Relaxed crystal structures

RbBeP (P63/mmc), relaxed in r2SCAN+rVV10:
{"group": "P6_3/mmc", "cell": {"a": 3.752, "c": 10.917}, "sites": [["Rb", "2a", 0, 0, 0], ["Be", "2c", "1/3", "2/3", 0.25], ["P", "2d", "1/3", "2/3", 0.75]]}

LiBeP (P4/nmm), relaxed in r2SCAN+rVV10:
{"group": "P4/nmm", "origin": 2, "cell": {"a": 3.611, "c": 5.973}, "sites": [["Li", "2c", 0.25, 0.25, 0.6464], ["Be", "2a", 0.75, 0.25, 0], ["P", "2c", 0.25, 0.25, 0.2178]]}

NaBeP (P4/nmm), relaxed in r2SCAN+rVV10:
{"group": "P4/nmm", "origin": 2, "cell": {"a": 3.758, "c": 6.598}, "sites": [["Na", "2c", 0.25, 0.25, 0.648], ["Be", "2a", 0.75, 0.25, 0], ["P", "2c", 0.25, 0.25, 0.1901]]}

LiMgP (F-43m), relaxed in r2SCAN+rVV10:
{"group": "F-43m", "cell": {"a": 5.972}, "sites": [["Mg", "4a", 0, 0, 0], ["Li", "4b", 0.5, 0.5, 0.5], ["P", "4c", 0.25, 0.25, 0.25]]}

LiBeP (P63mc), relaxed in r2SCAN+rVV10:
{"group": "P6_3mc", "cell": {"a": 3.719, "c": 6.001}, "sites": [["Li", "2a", 0, 0, 0.96], ["Be", "2b", "1/3", "2/3", 0.6477], ["P", "2b", "1/3", "2/3", 0.2552]]}

LiBeP (F-43m), relaxed in r2SCAN+rVV10:
{"group": "F-43m", "cell": {"a": 5.365}, "sites": [["Be", "4a", 0, 0, 0], ["Li", "4b", 0.5, 0.5, 0.5], ["P", "4c", 0.25, 0.25, 0.25]]}

KGeP (P63mc), relaxed in r2SCAN+rVV10:
{"group": "P6_3mc", "cell": {"a": 3.741, "c": 12.256}, "sites": [["K", "2b", "1/3", "2/3", 0.5], ["Ge", "2a", 0, 0, 0.285], ["P", "2b", "1/3", "2/3", 0.1928]]}

NaBeP (P63/mmc), relaxed in r2SCAN+rVV10:
{"group": "P6_3/mmc", "cell": {"a": 3.674, "c": 8.624}, "sites": [["Na", "2a", 0, 0, 0], ["Be", "2c", "1/3", "2/3", 0.25], ["P", "2d", "1/3", "2/3", 0.75]]}

LiBeP (R-3m), relaxed in r2SCAN+rVV10:
{"group": "R-3m", "cell": {"a": 3.75, "c": 19.675}, "sites": [["Li", "6c", 0, 0, 0.127], ["Be", "6c", 0, 0, 0.3739], ["P", "6c", 0, 0, 0.2602]]}
